Relaxed structures from a DFT study of interstitial O near the interface of amorphous HfO2 on amorphous InGaZn4O7

They can include metastable forms and reference structures, such as a clean host or a free molecule. Learned potentials proposed many of the starting structures, and made any amorphous part.

A periodic cell (Ga22Hf80In22O315Zn88, charge +1, net moment 1 μB), relaxed in HSE06:
527
Lattice="11 11 0 -11 11 0 0 0 26.5684" pbc="T T T"
O -6.606 8.612 0.121
O 4.383 8.608 0.147
O -0.05 7.109 0.542
O 2.95 6.471 0.646
O -0.044 18.109 0.553
O 2.952 17.476 0.65
In 1.479 2.515 0.835
O -4.221 8.958 0.903
O 6.763 8.959 0.931
O -1.282 9.488 0.877
In 1.465 13.509 0.86
O -1.289 20.492 0.889
Zn 0.152 21.789 1.046
Zn -3.658 7.091 1.097
Zn 0.162 10.78 1.053
Zn -3.66 18.096 1.118
O -4.834 5.538 1.312
O -4.836 16.54 1.314
Zn -8.14 8.37 1.421
Zn -5.088 12.781 1.415
Zn 5.9 12.784 1.434
O 1.29 4.47 1.454
Zn 2.857 8.36 1.45
O -9.133 9.97 1.45
O 1.861 9.958 1.497
O -5.835 10.969 1.505
O 5.154 10.973 1.526
O 1.301 15.473 1.473
In -3.011 10.497 1.567
In 7.979 10.496 1.581
O -0.132 1.581 2.012
Zn 4.421 6.029 1.971
O -0.133 12.576 2.024
Zn 4.418 17.016 1.964
Zn -7.678 11.064 2.149
Zn -0.828 7.911 2.177
Zn 3.312 11.063 2.177
Zn -0.829 18.913 2.187
O -3.175 12.418 2.284
O 7.819 12.423 2.286
Zn 5.526 9.138 2.516
Zn -5.462 9.15 2.484
O -8.369 12.866 2.456
O 2.622 12.867 2.482
O -5.587 14.211 2.587
O 5.392 14.227 2.589
O -2.109 4.112 2.682
Zn -4.087 4.362 2.699
O -2.105 15.114 2.687
Zn -4.083 15.365 2.698
Ga -1.696 2.353 2.757
O -2.569 7.229 2.775
Ga -1.698 13.354 2.763
O -2.567 18.233 2.787
O -6.765 7.811 2.855
O 4.222 7.799 2.888
Zn 1.478 5.167 3.198
Zn 1.478 16.172 3.219
O 3.458 5.406 3.601
O -3.956 9.948 3.567
O 7.044 9.948 3.579
O 3.459 16.428 3.62
Zn 0.99 1.84 3.703
O 0.114 6.496 3.659
Zn 0.985 12.849 3.729
In -7.259 14.207 3.719
In 3.735 14.209 3.741
O 0.115 17.498 3.667
O -0.747 9.161 3.923
O -0.733 20.165 3.921
O -7.02 10.573 4.006
O 3.972 10.578 4.027
In -1.955 5.69 4.116
In -1.955 16.693 4.127
O 1.729 3.518 4.421
Zn -2.794 8.646 4.392
Zn 8.211 8.659 4.418
Zn -5.224 11.223 4.389
Zn 5.77 11.202 4.415
O 1.732 14.531 4.444
O -1.04 1.874 4.495
O -1.042 12.878 4.501
O -3.909 4.874 4.621
Ga 3.606 7.028 4.613
O 2.181 8.347 4.591
O -3.91 15.877 4.62
Ga 3.643 18.072 4.567
O 2.193 19.345 4.593
Zn -0.869 10.939 4.714
Zn 10.135 10.939 4.716
Ga 0.398 7.941 4.775
Ga 0.405 18.943 4.778
O -5.988 13.072 5.032
O 5.015 13.071 5.045
O -9.722 11.304 5.086
O 1.266 11.302 5.102
Ga -8.265 10.03 5.171
Ga 2.721 10.024 5.179
Zn -4.642 14.366 5.485
Zn 6.361 14.364 5.487
O -2.719 7.185 5.659
O -5.949 7.396 5.694
O 5.036 7.373 5.718
O -2.715 18.189 5.666
Zn 1.044 4.672 5.89
O -0.959 4.951 5.855
Zn 1.04 15.672 5.927
O -0.96 15.95 5.866
Zn -1.439 3.052 6.088
Zn -4.478 6.146 6.073
O -2.106 10.444 6.115
O 8.892 10.43 6.107
Zn -1.436 14.053 6.099
Zn -4.474 17.144 6.076
O 2.375 6.078 6.221
O 2.349 17.074 6.308
O 5.989 10.829 6.402
O -4.997 10.864 6.386
Ga 1.192 1.348 6.637
O 0.085 7.933 6.582
O 0.076 18.937 6.577
Zn -5.645 8.995 6.745
Ga 1.189 12.332 6.663
O -3.238 13.43 6.747
O 7.761 13.418 6.737
Zn 5.297 8.951 6.827
Zn -6.332 12.33 6.772
Zn 4.673 12.306 6.779
O 0.461 2.987 6.918
O -7.704 9.514 6.887
O 3.26 9.491 6.9
Ga -3.325 11.522 6.946
Ga 7.664 11.504 6.935
O 0.458 13.973 6.936
O -5.652 15.486 6.889
O 5.359 15.519 6.892
In -1.537 6.559 7.307
Zn -0.837 9.566 7.333
In -1.538 17.562 7.32
Zn -0.83 20.57 7.346
O -8.149 12.137 7.405
O 2.858 12.117 7.412
Zn 3.714 5.32 7.452
Zn 2.011 7.674 7.539
Zn 3.7 16.296 7.483
Zn 1.963 18.638 7.569
O 0.139 0.279 7.706
O 0.14 11.259 7.73
O -3.361 5.527 7.983
O -3.389 16.54 7.954
O -4.667 8.348 8.352
O 6.25 8.343 8.439
In -4.417 14.67 8.419
In 6.584 14.66 8.412
Ga -8.342 10.461 8.47
Ga 2.664 10.453 8.5
O -5.774 13.041 8.52
O 5.244 13.024 8.517
Zn 0.631 3.898 8.706
O -0.326 5.587 8.735
O -1.645 8.396 8.72
O 7.687 11.259 8.742
Zn 0.638 14.893 8.726
O -0.3 16.596 8.735
O -1.628 19.398 8.725
O 3.5 6.875 8.758
O -3.318 11.271 8.755
O 2.587 4.153 8.923
O 1.489 9.066 8.898
O 2.61 15.145 8.907
O 3.492 17.894 8.864
O 1.474 20.077 8.863
Zn -7.69 13.365 9.214
Zn 3.324 13.355 9.214
Ga 0.258 0.935 9.428
Zn -6.373 8.359 9.447
Ga 0.253 11.921 9.454
In -4.247 6.456 9.6
O 4.194 10.25 9.639
O -6.812 10.255 9.605
Zn -5.264 11.537 9.596
Zn 5.75 11.521 9.619
In -4.291 17.494 9.566
Zn 4.539 8.313 9.684
O -0.319 2.599 9.804
In -3.326 9.355 9.796
In 7.694 9.352 9.797
O -8.948 11.78 9.831
O 2.053 11.791 9.834
O -0.31 13.59 9.815
O 5.361 15.906 10.03
O -5.658 15.94 10.052
In -0.134 8.927 10.22
In -0.092 19.952 10.263
In 3.293 5.558 10.412
O -0.889 10.87 10.376
O 10.121 10.901 10.365
Zn -2.767 12.361 10.445
Zn 8.279 12.384 10.389
O -3.652 14.134 10.401
O 7.383 14.144 10.387
In 3.319 16.503 10.44
Ga -0.732 5.923 10.465
Ga -0.725 16.945 10.465
O -4.932 7.983 10.838
O -2.583 17.098 10.796
O -2.573 6.11 10.891
O 6.26 8.021 10.957
O 0.456 7.167 11.092
O -4.124 10.989 11.091
O 6.953 11.02 11.1
O -6.962 13.119 11.073
O 4.068 13.118 11.058
O 0.497 18.162 11.104
Zn 5.586 14.353 11.346
Zn -5.45 14.375 11.351
O 3.708 7.372 11.537
O -2.098 8.878 11.477
In -7.662 10.998 11.537
O -2.025 19.878 11.455
Zn -2.554 4.258 11.645
In 3.335 11.031 11.552
Zn -2.567 15.29 11.616
O -0.531 4.57 11.716
O -0.562 15.574 11.702
Zn -0.237 2.63 11.763
Zn -0.244 13.64 11.77
O -9.378 9.833 11.964
O 1.59 9.941 12.008
Zn 1.994 8.071 12.104
O 2.31 15.627 12.079
O 3.724 17.906 12.077
Zn 2.087 18.98 12.131
O 2.422 4.747 12.155
Zn -1.544 10.619 12.232
Zn 9.361 10.666 12.191
O -1.922 12.598 12.281
O 9.077 12.65 12.287
Zn 2.721 2.739 12.385
Zn 2.741 13.692 12.424
Zn -2.912 18.414 12.379
Zn -2.682 7.387 12.549
Ga -5.805 7.941 12.53
Ga 5.12 8.041 12.57
O -6.289 9.713 12.589
O 4.76 9.845 12.616
Zn -4.622 10.761 12.945
O 1.03 1.868 12.973
Zn 6.428 10.831 12.955
O 1.004 12.906 13.011
Zn 0.574 5.51 13.075
Zn 0.62 16.429 13.05
O -5.855 14.977 13.19
O 5.177 15.015 13.157
O -4.457 7.039 13.43
O 6.406 7.014 13.426
O -7.275 11.89 13.485
O 3.695 11.996 13.485
O -2.807 15.103 13.539
O -2.792 4.117 13.571
Zn 3.541 16.126 13.588
O 1.464 7.179 13.73
Zn -9.967 10.852 13.714
Zn 1.044 10.924 13.734
O -1.674 17.651 13.699
Zn 3.502 4.979 13.809
O -4.448 12.593 13.799
O 6.566 12.638 13.815
O 1.375 18.191 13.764
O -0.819 21 13.791
O -1.418 6.674 13.88
O -0.797 9.984 13.882
Ga -2.726 13.279 13.85
Ga 8.297 13.286 13.885
Zn -4.491 16.087 13.906
Zn -0.393 19.104 13.895
Zn -4.488 5.088 13.985
O 7.243 9.578 14.245
Zn -0.227 8.144 14.317
O -3.835 9.587 14.309
O 2.944 3.145 14.415
O 2.961 14.251 14.421
O -0.052 4.302 14.638
O 4.466 8.219 14.649
Zn -6.956 10.229 14.609
Zn 4.056 10.313 14.614
O -0.087 15.32 14.64
Hf -6.19 13.175 14.673
Hf 4.817 13.266 14.676
O -6.49 8.222 14.772
Hf 1.103 2.688 14.99
O -8.894 9.679 14.952
O 2.177 9.777 14.962
Hf 1.14 13.753 15.008
O -1.699 12.514 15.164
O 9.346 12.528 15.193
Hf -1.718 16.383 15.299
Hf -1.705 5.276 15.359
Hf 2.569 7.74 15.428
Hf 8.789 10.244 15.381
Hf -2.25 10.327 15.383
O 3.175 16.772 15.392
Hf 2.609 18.704 15.387
O 3.077 5.767 15.512
Hf 6.479 7.843 15.507
Hf -4.476 7.852 15.54
O -3.718 5.903 15.623
O -10.004 11.859 15.622
O 0.967 11.924 15.639
O -3.757 16.888 15.568
O -0.305 18.052 15.668
O -6.232 11.665 16.034
O 4.801 11.725 16.02
O -5.912 14.753 16.027
O 5.131 14.797 16.026
O 0.633 7.898 16.132
O -2.515 8.342 16.123
O -2.78 3.758 16.227
O 8.361 8.388 16.213
O -2.759 14.783 16.179
O -0.513 20.678 16.379
O -0.727 9.991 16.61
O 7.599 11.391 16.552
O -3.438 11.464 16.575
O 0.816 18.173 16.55
O 1.787 3.339 16.808
O 1.846 14.37 16.835
O 5.787 9.123 16.941
Hf -9.623 10.332 16.94
Hf 1.316 10.317 16.893
O -5.627 6.555 17.02
O 5.397 6.577 16.999
O -5.116 9.085 17.034
Hf 3.414 15.672 17.099
Hf 3.352 4.635 17.199
O -1.172 6.01 17.165
O -8.167 8.736 17.191
O 2.892 8.75 17.22
Hf -2.229 13.094 17.179
Hf 8.745 13.052 17.212
Hf -4.431 15.626 17.237
Hf -4.395 4.7 17.372
O -1.635 17.004 17.433
Hf -0.884 8.034 17.468
Hf -0.925 18.997 17.505
Hf -5.138 11.052 17.678
Hf 5.867 11.068 17.655
O -0.796 3.45 18.109
O 1.963 11.73 18.1
O -8.986 11.761 18.12
O -0.73 14.529 18.076
O -0.803 0.914 18.167
Hf -6.534 7.909 18.195
Hf 4.497 7.932 18.188
O -0.854 12.04 18.294
O -3.744 13.844 18.276
O 7.245 13.843 18.312
O 3.009 17.224 18.349
O 3.009 6.231 18.375
Hf 0.908 2.325 18.521
Hf 0.916 13.325 18.541
O -6.097 15.237 18.489
O 4.88 15.24 18.485
O 0.333 9.403 18.643
O 0.31 20.407 18.632
O -3.336 5.801 18.748
O -3.369 16.782 18.73
O -2.234 8.653 18.919
O -6.323 9.88 18.943
O -2.239 19.676 18.935
O 4.772 9.877 18.97
O -3.531 11.227 19.038
O 7.502 11.286 19.007
O 2.327 3.813 19.188
Hf -1.477 5.09 19.209
O -5.887 12.476 19.221
O 5.096 12.486 19.211
O 2.3 14.797 19.268
Hf -1.472 16.017 19.299
O 0.34 6.882 19.356
O 0.318 17.876 19.401
Hf -1.638 10.597 19.564
Hf 9.374 10.617 19.576
O -5.372 7.436 19.83
O 5.684 7.452 19.852
Hf 1.846 5.679 20.121
Hf -6.807 14.217 20.099
Hf 4.178 14.226 20.087
Hf 1.854 16.679 20.109
Hf -3.34 7.694 20.297
Hf -3.822 12.937 20.299
Hf 7.19 12.982 20.307
O -2.382 3.649 20.399
Hf 7.68 7.783 20.388
Hf 1.069 8.758 20.374
O -2.399 14.591 20.395
Hf 1.045 19.748 20.379
O 0.61 1.99 20.505
Hf 4.354 10.97 20.549
O 0.6 12.985 20.535
O -8.623 10.299 20.578
O 2.398 10.301 20.56
Hf -6.665 10.95 20.553
O 2.744 18.574 20.646
O -0.065 4.668 20.727
O 2.757 7.561 20.673
O -2.04 12.099 20.844
O 8.993 12.152 20.797
O -0.079 15.65 20.776
O -2.012 6.405 20.92
O -2.061 17.39 20.945
O -0.129 10.324 21.054
O -5.099 14.39 21.108
O 5.887 14.404 21.108
O -0.134 21.332 21.06
O 3.562 4.952 21.204
O -7.68 12.655 21.163
O 3.32 12.658 21.174
O 3.586 16.008 21.198
O -2.649 9.497 21.285
O 8.362 9.539 21.3
O -4.863 11.507 21.439
O 6.153 11.52 21.43
Hf -0.999 2.749 21.576
Hf -1.02 13.693 21.618
Hf -6.312 7.365 21.673
Hf 4.7 7.397 21.686
Hf -9.432 11.711 21.841
Hf 1.576 11.699 21.837
O -6.297 9.43 21.888
O 4.701 9.455 21.904
O -0.038 7.972 22.067
O -0.061 18.976 22.075
O -4.297 7.976 22.158
O 6.703 8.029 22.214
O 1.402 5.918 22.318
O 1.399 16.931 22.318
Hf -0.788 5.901 22.475
Hf -0.787 16.886 22.493
O 5.777 5.887 22.619
O -5.253 5.874 22.651
Hf -4.419 10.03 22.722
O -3.135 13.525 22.682
O 7.859 13.52 22.669
Hf -1.123 9.838 22.847
Hf 6.547 10.085 22.778
O -0.173 1.155 22.938
O 1.723 3.228 22.947
O -0.163 12.155 22.946
Hf -1.105 20.864 22.878
O -9.412 9.721 23.016
O 1.628 9.717 23.005
O 1.749 14.268 22.994
Hf -4.455 15.063 22.971
Hf 6.548 15.056 22.964
Hf 2.971 15.689 23.15
O -0.701 3.947 23.199
Hf 2.94 4.652 23.151
O -0.703 14.932 23.216
O -2.725 5.485 23.423
O 3.582 7.27 23.367
O 3.562 18.258 23.361
Hf 1.551 7.699 23.455
O -2.717 16.489 23.455
Hf 1.535 18.703 23.459
O -2.721 10.868 23.556
O 8.282 10.885 23.57
O -6.376 14.479 23.624
O 4.629 14.476 23.636
O -2.16 8.247 23.776
O -8.637 11.975 23.777
O 2.349 11.991 23.782
O -2.156 19.268 23.802
Hf -3.896 7.066 24.094
Hf -3.888 18.08 24.115
O -5.268 11.582 24.229
O 5.731 11.576 24.223
Hf 0.537 2.463 24.489
O -0.034 6.719 24.471
O -4.944 8.88 24.496
O 6.037 8.882 24.536
Hf 0.55 13.464 24.5
O -0.037 17.718 24.478
O -0.223 9.662 24.736
Hf -3.239 12.493 24.653
Hf 7.76 12.505 24.67
Hf -6.935 12.873 24.848
O -0.225 20.68 24.771
Zn -1.858 4.138 24.894
O 2.459 5.68 24.852
Hf 4.05 12.884 24.859
Zn -1.861 15.12 24.91
O 2.461 16.668 24.868
Hf -9.159 10.428 25.01
Hf 1.836 10.426 24.997
O -3.821 14.566 24.963
O 7.189 14.576 24.961
O -1.456 2.095 25.111
O -1.455 13.088 25.109
O 5.597 6.109 25.245
O -5.405 6.113 25.254
O 2.154 8.408 25.269
O 2.153 19.408 25.269
Hf -7.093 7.155 25.47
Hf 3.912 7.161 25.475
O 2.401 2.907 25.572
Hf -1.148 8.089 25.641
O 2.405 13.891 25.614
O -0.007 4.103 25.727
O 3.665 11.018 25.745
O -0.005 15.094 25.749
Hf -1.147 19.095 25.658
O -7.331 11.022 25.75
O -2.806 6.987 25.901
O -2.81 18.004 25.922
O 0.822 0.89 26.045
Hf -5.438 10.175 26.06
Hf 5.549 10.174 26.092
O 0.821 11.875 26.051
O -3.714 11.375 26.31
O 7.282 11.371 26.315
Zn -5.096 15.394 26.26
Zn 5.91 15.393 26.257
Hf 1.094 5.64 26.394
O -5.89 13.592 26.366
O 5.132 13.582 26.363
Hf 1.095 16.634 26.409
